Relaxed structures: F-43m CdTe(110) on R3m BaTiO3(11-20)

3 cells of CdTe(110) on 4 of BaTiO3(11-20), with [1-1-2] along [1-10-1]; the film is strained by +0.3% and +0.0% in the plane and +0.0% along its normal. The learned potential PET-MAD placed the film on the substrate, for up to three pairs of terminations. DFT then relaxed up to 6 Å on each side of the interface, with the rest of the substrate held and the rest of the film rigid, and the same atoms of each slab alone.

The interface (28 Ba, 30 Cd, 84 O, 30 Te and 28 Ti atoms), relaxed in r2SCAN+rVV10:
200
Lattice="8.0031 0 0 0.0307 11.3289 0 0 0 56" pbc="T T F"
O 1.975 4.232 6.786
O 5.977 4.232 6.786
O 1.99 9.896 6.786
O 5.992 9.896 6.786
Ba 3.998 5.642 7.818
Ba 7.999 5.642 7.818
Ba 4.013 11.307 7.818
Ba 8.014 11.307 7.818
O 3.96 2.667 7.961
O 7.962 2.667 7.961
Ti 2.004 3.031 8.041
Ti 6.006 3.031 8.041
O 3.976 8.331 7.961
O 7.977 8.331 7.961
Ti 2.02 8.695 8.041
Ti 6.021 8.695 8.041
O 1.957 1.244 9.302
O 5.959 1.244 9.302
O 1.973 6.909 9.302
O 5.974 6.909 9.302
O 1.97 4.158 9.453
O 5.972 4.158 9.453
O 1.986 9.822 9.453
O 5.987 9.822 9.453
Ti 2.058 0.079 10.76
Ti 6.06 0.079 10.76
Ba 4.006 2.823 10.816
Ba 8.008 2.823 10.816
O 3.941 5.612 10.763
O 7.942 5.612 10.763
Ti 2.073 5.744 10.76
Ti 6.075 5.744 10.76
Ba 4.021 8.488 10.816
Ba 8.023 8.488 10.816
O 3.956 11.277 10.763
O 7.958 11.277 10.763
O 1.961 1.338 12.181
O 5.963 1.338 12.181
O 1.969 4.17 12.216
O 5.971 4.17 12.216
O 1.977 7.002 12.181
O 5.978 7.002 12.181
O 1.984 9.834 12.216
O 5.986 9.834 12.216
O 3.941 2.771 13.612
O 7.943 2.771 13.612
Ti 2.047 2.886 13.612
Ti 6.048 2.886 13.612
Ba 4.014 5.661 13.612
Ba 8.016 5.661 13.612
O 3.957 8.436 13.612
O 7.958 8.436 13.612
Ti 2.062 8.551 13.612
Ti 6.064 8.551 13.612
Ba 4.03 11.325 13.612
Ba 8.031 11.325 13.612
O 1.961 1.338 15.043
O 5.963 1.338 15.043
O 1.969 4.17 15.008
O 5.971 4.17 15.008
O 1.977 7.002 15.043
O 5.978 7.002 15.043
O 1.984 9.834 15.008
O 5.986 9.834 15.008
Ti 2.039 0.054 16.439
Ti 6.041 0.054 16.439
Ba 4.007 2.829 16.439
Ba 8.008 2.829 16.439
O 3.949 5.604 16.439
O 7.95 5.604 16.439
Ti 2.054 5.718 16.439
Ti 6.056 5.718 16.439
Ba 4.022 8.493 16.439
Ba 8.024 8.493 16.439
O 3.964 11.268 16.439
O 7.966 11.268 16.439
O 1.961 1.338 17.834
O 5.963 1.338 17.834
O 1.977 7.002 17.834
O 5.978 7.002 17.834
O 1.969 4.17 17.87
O 5.971 4.17 17.87
O 1.984 9.834 17.87
O 5.986 9.834 17.87
O 3.941 2.771 19.265
O 7.943 2.771 19.265
Ti 2.047 2.886 19.265
Ti 6.048 2.886 19.265
Ba 4.014 5.661 19.265
Ba 8.016 5.661 19.265
O 3.957 8.436 19.265
O 7.958 8.436 19.265
Ti 2.062 8.551 19.265
Ti 6.064 8.551 19.265
Ba 4.03 11.325 19.265
Ba 8.031 11.325 19.265
O 1.968 4.18 20.637
O 5.968 4.15 20.648
O 5.99 9.832 20.628
O 1.963 1.349 20.711
O 5.964 1.339 20.742
O 1.976 7.003 20.745
O 5.979 7.007 20.713
O 1.982 9.817 20.657
Ti 6.045 0.038 22.141
Ti 2.062 0.076 22.105
Ba 4.013 2.796 22.086
Ba 8 2.802 22.056
O 3.935 5.585 22.098
O 7.942 5.602 22.125
Ti 2.083 5.685 22.102
Ti 6.064 5.74 22.116
Ba 4.04 8.469 22.056
Ba 8.007 8.477 22.07
O 3.96 11.264 22.096
O 7.961 11.265 22.125
O 1.979 4.113 23.358
O 5.962 9.79 23.36
O 1.988 1.251 23.534
O 5.97 4.142 23.495
O 5.934 6.883 23.535
O 2.02 9.859 23.529
O 5.935 1.212 23.642
O 1.995 6.871 23.651
Ti 2.097 8.521 24.749
O 7.981 2.627 24.826
Ti 6.046 2.949 24.834
Ti 1.977 3.045 24.828
O 7.901 8.379 24.787
O 4.02 8.348 24.85
Ti 6.026 8.736 24.887
O 3.947 2.698 24.954
Ba 7.941 5.692 25.014
Ba 0.069 11.253 24.988
Ba 3.935 11.303 25.094
Ba 4.061 5.606 25.192
O 1.868 4.34 25.967
O 5.988 10.102 25.979
O 6.145 4.072 26.216
O 1.945 9.271 26.33
Te 6.513 7.514 27.955
Te 1.097 0.496 28.255
Cd 0.956 8.978 28.27
Cd 6.361 4.706 28.42
Te 3.7 4.041 28.476
Cd 3.537 1.424 29.159
Cd 5.261 8.398 30.375
Te 2.463 7.881 30.46
Cd 7.814 1.199 30.64
Te 7.883 3.986 30.629
Cd 2.48 5.087 30.7
Te 5.308 11.297 30.676
Te 1.166 0.165 32.878
Cd 3.83 1.11 32.879
Te 3.844 3.941 32.878
Cd 6.508 4.886 32.879
Te 6.521 7.717 32.878
Cd 1.183 8.663 32.879
Te 5.167 0.165 35.186
Cd 7.832 1.11 35.188
Te 7.845 3.941 35.186
Cd 2.507 4.886 35.188
Te 2.52 7.717 35.186
Cd 5.185 8.663 35.188
Te 1.166 0.165 37.494
Cd 3.83 1.11 37.496
Te 3.844 3.941 37.494
Cd 6.508 4.886 37.496
Te 6.521 7.717 37.494
Cd 1.183 8.663 37.496
Te 5.167 0.165 39.803
Cd 7.832 1.11 39.805
Te 7.845 3.941 39.803
Cd 2.507 4.886 39.805
Te 2.52 7.717 39.803
Cd 5.185 8.663 39.805
Te 1.166 0.165 42.111
Cd 3.83 1.11 42.113
Te 3.844 3.941 42.111
Cd 6.508 4.886 42.113
Te 6.521 7.717 42.111
Cd 1.183 8.663 42.113
Te 5.167 0.165 44.419
Cd 7.832 1.11 44.421
Te 7.845 3.941 44.419
Cd 2.507 4.886 44.421
Te 2.52 7.717 44.419
Cd 5.185 8.663 44.421
Te 1.207 0.136 46.683
Te 3.885 3.912 46.683
Te 6.563 7.688 46.683
Cd 3.883 1.073 46.806
Cd 6.561 4.849 46.806
Cd 1.236 8.625 46.806
Cd 7.442 1.384 48.419
Cd 2.117 5.16 48.419
Cd 4.795 8.937 48.419
Te 5.04 0.251 49.224
Te 7.718 4.027 49.224
Te 2.393 7.803 49.224

The strained slab of F-43m CdTe(110) alone (30 Cd and 30 Te atoms), relaxed in r2SCAN+rVV10:
60
Lattice="8.0031 0 0 0.0307 11.3289 0 0 0 34.56" pbc="T T F"
Te 1.052 0.26 6.706
Te 3.73 4.036 6.706
Te 6.408 7.812 6.706
Cd 3.451 1.395 7.512
Cd 6.128 5.172 7.512
Cd 0.803 8.948 7.512
Cd 7.896 1.08 9.122
Cd 2.57 4.856 9.122
Cd 5.248 8.633 9.122
Te 5.216 0.142 9.248
Te 7.894 3.918 9.248
Te 2.569 7.695 9.248
Te 1.171 0.165 11.508
Cd 3.836 1.111 11.509
Te 3.849 3.941 11.508
Cd 6.514 4.887 11.509
Te 6.527 7.718 11.508
Cd 1.189 8.663 11.509
Te 5.173 0.165 13.816
Cd 7.838 1.111 13.818
Te 7.851 3.941 13.816
Cd 2.512 4.887 13.818
Te 2.526 7.718 13.816
Cd 5.19 8.663 13.818
Te 1.171 0.165 16.124
Cd 3.836 1.111 16.126
Te 3.849 3.941 16.124
Cd 6.514 4.887 16.126
Te 6.527 7.718 16.124
Cd 1.189 8.663 16.126
Te 5.173 0.165 18.433
Cd 7.838 1.111 18.435
Te 7.851 3.941 18.433
Cd 2.512 4.887 18.435
Te 2.526 7.718 18.433
Cd 5.19 8.663 18.435
Te 1.171 0.165 20.741
Cd 3.836 1.111 20.743
Te 3.849 3.941 20.741
Cd 6.514 4.887 20.743
Te 6.527 7.718 20.741
Cd 1.189 8.663 20.743
Te 5.173 0.165 23.049
Te 7.851 3.941 23.049
Te 2.526 7.718 23.049
Cd 7.838 1.111 23.051
Cd 2.512 4.887 23.051
Cd 5.19 8.663 23.051
Te 1.212 0.136 25.313
Te 3.89 3.912 25.313
Te 6.568 7.688 25.313
Cd 3.889 1.073 25.436
Cd 6.567 4.849 25.436
Cd 1.242 8.626 25.436
Cd 7.448 1.384 27.049
Cd 2.123 5.161 27.049
Cd 4.801 8.937 27.049
Te 5.046 0.251 27.854
Te 7.724 4.027 27.854
Te 2.399 7.803 27.854
